Relaxed structures: P4/mmm TiAl(101) on R-3m Sb2Te2Se(0001)

8 cells of TiAl(101) on 7 of Sb2Te2Se(0001), with [010] along [41-50]; the film is strained by −1.0% and −2.5% in the plane and +0.8% along its normal. The learned potential PET-MAD placed the film on the substrate, for up to three pairs of terminations. DFT then relaxed up to 6 Å on each side of the interface, with the rest of the substrate held and the rest of the film rigid, and the same atoms of each slab alone.

The interface (40 Al, 42 Sb, 21 Se, 42 Te and 40 Ti atoms), relaxed in r2SCAN+rVV10:
185
Lattice="-2.0995 10.9095 0 -8.3982 -7.273 0 0 0 53.76" pbc="T T F"
Te -6.294 -3.638 7.229
Te -8.393 -0.001 7.229
Te -4.194 -0.001 7.229
Te -10.493 3.635 7.229
Te -6.294 3.635 7.229
Te -2.095 3.635 7.229
Te -4.194 7.272 7.229
Sb -8.395 -2.423 8.952
Sb -4.195 -2.423 8.952
Sb -6.295 1.214 8.952
Sb -2.096 1.213 8.952
Sb -8.395 4.85 8.952
Sb -4.195 4.85 8.952
Sb -2.096 8.486 8.952
Se -8.392 -4.846 10.748
Se -6.293 -1.21 10.748
Se -2.094 -1.21 10.748
Se -8.392 2.427 10.748
Se -4.193 2.427 10.748
Se -6.293 6.063 10.748
Se -2.094 6.063 10.748
Sb -6.299 -3.637 12.542
Sb -8.398 0 12.542
Sb -4.199 0 12.542
Sb 0 0 12.542
Sb -6.299 3.636 12.542
Sb -2.1 3.636 12.542
Sb -4.199 7.273 12.542
Te -8.398 -2.424 14.277
Te -4.199 -2.424 14.277
Te -6.299 1.212 14.277
Te -2.099 1.212 14.277
Te -8.398 4.849 14.277
Te -4.199 4.849 14.277
Te -2.099 8.485 14.277
Te -8.398 -4.849 17.386
Te -6.299 -1.212 17.386
Te -2.1 -1.212 17.386
Te -8.398 2.424 17.386
Te -4.199 2.424 17.386
Te -6.299 6.061 17.386
Te -2.099 6.061 17.386
Sb -6.299 -3.637 19.12
Sb -8.398 0 19.12
Sb -4.199 0 19.12
Sb 0 0 19.12
Sb -6.299 3.636 19.12
Sb -2.1 3.636 19.12
Sb -4.199 7.273 19.12
Se -8.398 -2.424 20.901
Se -4.199 -2.424 20.901
Se -6.299 1.212 20.901
Se -2.099 1.212 20.901
Se -8.398 4.849 20.901
Se -4.199 4.849 20.901
Se -2.099 8.485 20.901
Sb -8.398 -4.849 22.683
Sb -6.299 -1.212 22.683
Sb -2.1 -1.212 22.683
Sb -8.398 2.424 22.683
Sb -4.199 2.424 22.683
Sb -6.299 6.061 22.683
Sb -2.099 6.061 22.683
Te -6.299 -3.637 24.417
Te -8.398 0 24.417
Te -4.199 0 24.417
Te 0 0 24.417
Te -6.299 3.636 24.417
Te -2.1 3.636 24.417
Te -4.199 7.273 24.417
Te -8.398 -2.424 27.526
Te -4.199 -2.424 27.526
Te -6.299 1.212 27.526
Te -2.099 1.212 27.526
Te -8.398 4.849 27.526
Te -4.199 4.849 27.526
Te -2.099 8.485 27.526
Sb -8.398 -4.849 29.261
Sb -6.299 -1.212 29.261
Sb -2.1 -1.212 29.261
Sb -8.398 2.424 29.261
Sb -4.199 2.424 29.261
Sb -6.299 6.061 29.261
Sb -2.099 6.061 29.261
Se -6.434 -3.574 31.004
Se -2.117 3.559 31.044
Se -8.33 -7.182 31.066
Se -8.333 -0.016 31.12
Se -4.034 0.033 31.148
Se -6.302 3.582 31.136
Se -4.294 7.226 31.072
Sb -8.348 -2.349 32.737
Sb -2.049 1.288 32.777
Sb -4.139 4.91 32.795
Sb -4.176 -2.448 32.932
Sb -6.312 1.266 32.888
Sb -8.275 4.883 32.86
Sb -2.184 8.588 32.957
Te -8.421 2.459 34.633
Te -2.208 6.202 34.726
Te -8.105 -4.724 34.779
Te -6.476 -1.238 34.783
Te -2.224 -1.143 34.762
Te -4.064 2.336 34.773
Te -6.106 6.066 34.773
Ti -6.667 -5.617 37.118
Ti -7.22 -2.916 37.109
Ti -4.045 6.204 37.051
Ti -7.729 -0.196 37.178
Ti -3.015 0.723 37.156
Al -6.185 4.338 37.247
Al -4.604 -3.764 37.294
Ti -2.459 -1.987 37.328
Al -5.068 -1.099 37.301
Al -0.371 -0.168 37.252
Al -5.711 1.615 37.263
Al -0.997 2.53 37.281
Ti -8.275 2.553 37.327
Ti -3.576 3.445 37.282
Al -1.441 5.225 37.284
Al -1.967 8.024 37.25
Ti -8.224 -5.926 39.523
Al -6.123 -4.113 39.507
Ti -8.757 -3.221 39.535
Al -6.651 -1.398 39.497
Ti -9.28 -0.491 39.527
Al -1.927 -0.451 39.532
Ti -4.56 0.429 39.542
Al -7.191 1.317 39.549
Al -2.466 2.245 39.543
Al -7.708 4.092 39.538
Al -2.984 4.977 39.521
Ti -5.591 5.888 39.486
Al -3.493 7.677 39.532
Ti -4.03 -2.295 39.606
Ti -9.849 2.243 39.585
Ti -5.126 3.141 39.559
Al -7.664 -4.411 41.859
Ti -5.564 -2.593 41.859
Al -8.189 -1.684 41.859
Al -3.465 -0.775 41.859
Ti -6.089 0.135 41.859
Al -8.714 1.044 41.859
Ti -1.365 1.044 41.859
Al -3.99 1.953 41.859
Ti -6.614 2.862 41.859
Al -9.239 3.771 41.859
Ti -1.89 3.771 41.859
Al -4.515 4.68 41.859
Ti -7.139 5.589 41.859
Ti -2.415 6.498 41.859
Al -5.04 7.408 41.859
Ti -2.94 9.226 41.859
Ti -6.593 -5.618 44.16
Al -4.495 -3.798 44.187
Ti -7.118 -2.89 44.16
Ti -2.394 -1.981 44.16
Al -5.02 -1.071 44.187
Ti -7.643 -0.163 44.16
Al -0.296 -0.161 44.187
Ti -2.919 0.746 44.16
Al -5.545 1.657 44.187
Ti -8.168 2.564 44.16
Al -0.821 2.566 44.187
Ti -3.444 3.474 44.16
Al -6.069 4.384 44.187
Al -1.345 5.293 44.187
Ti -3.969 6.201 44.16
Al -1.87 8.021 44.187
Ti -8.149 -5.917 46.457
Ti -8.674 -3.19 46.457
Ti -3.95 -2.281 46.457
Ti -9.199 -0.463 46.457
Ti -4.475 0.446 46.457
Ti -9.724 2.265 46.457
Ti -5 3.174 46.457
Ti -5.524 5.901 46.457
Al -6.034 -4.095 46.592
Al -6.559 -1.368 46.592
Al -1.835 -0.459 46.592
Al -7.084 1.359 46.592
Al -2.36 2.269 46.592
Al -7.609 4.087 46.592
Al -2.885 4.996 46.592
Al -3.41 7.723 46.592

The strained slab of P4/mmm TiAl(101) alone (40 Al and 40 Ti atoms), relaxed in r2SCAN+rVV10:
80
Lattice="-2.0995 10.9095 0 -8.3982 -7.273 0 0 0 23.04" pbc="T T F"
Al -4.61 -3.827 6.813
Al -5.135 -1.099 6.813
Al -0.411 -0.19 6.813
Al -5.66 1.628 6.813
Al -0.936 2.537 6.813
Al -6.184 4.355 6.813
Al -1.461 5.264 6.813
Al -1.985 7.992 6.813
Ti -6.699 -5.642 6.947
Ti -7.224 -2.914 6.947
Ti -2.5 -2.005 6.947
Ti -7.748 -0.187 6.947
Ti -3.025 0.722 6.947
Ti -8.273 2.54 6.947
Ti -3.549 3.45 6.947
Ti -4.074 6.177 6.947
Ti -8.239 -5.938 9.205
Al -6.129 -4.117 9.195
Ti -8.764 -3.21 9.205
Ti -4.04 -2.301 9.205
Al -6.654 -1.389 9.195
Ti -9.289 -0.483 9.205
Al -1.93 -0.48 9.195
Ti -4.565 0.426 9.205
Al -7.179 1.338 9.195
Ti -9.814 2.244 9.205
Al -2.455 2.247 9.195
Ti -5.09 3.154 9.205
Al -7.704 4.066 9.195
Al -2.98 4.975 9.195
Ti -5.615 5.881 9.205
Al -3.505 7.702 9.195
Al -7.673 -4.41 11.519
Ti -5.573 -2.591 11.519
Al -8.197 -1.682 11.519
Al -3.474 -0.773 11.519
Ti -6.098 0.136 11.519
Al -8.722 1.045 11.519
Ti -1.374 1.045 11.519
Al -3.998 1.954 11.519
Ti -6.623 2.863 11.519
Al -9.247 3.773 11.519
Ti -1.899 3.773 11.519
Al -4.523 4.682 11.519
Ti -7.148 5.591 11.519
Ti -2.424 6.5 11.519
Al -5.048 7.409 11.519
Ti -2.949 9.227 11.519
Ti -6.602 -5.616 13.82
Al -4.503 -3.796 13.847
Ti -7.127 -2.889 13.82
Ti -2.403 -1.98 13.82
Al -5.028 -1.069 13.847
Ti -7.652 -0.161 13.82
Al -0.304 -0.16 13.847
Ti -2.928 0.748 13.82
Al -5.553 1.658 13.847
Ti -8.177 2.566 13.82
Al -0.829 2.567 13.847
Ti -3.453 3.475 13.82
Al -6.078 4.386 13.847
Al -1.354 5.295 13.847
Ti -3.978 6.202 13.82
Al -1.879 8.022 13.847
Ti -8.158 -5.916 16.117
Ti -8.682 -3.189 16.117
Ti -3.958 -2.279 16.117
Ti -9.207 -0.461 16.117
Ti -4.483 0.448 16.117
Ti -9.732 2.266 16.117
Ti -5.008 3.175 16.117
Ti -5.533 5.903 16.117
Al -6.043 -4.094 16.252
Al -6.568 -1.366 16.252
Al -1.844 -0.457 16.252
Al -7.093 1.361 16.252
Al -2.369 2.27 16.252
Al -7.617 4.088 16.252
Al -2.894 4.998 16.252
Al -3.418 7.725 16.252
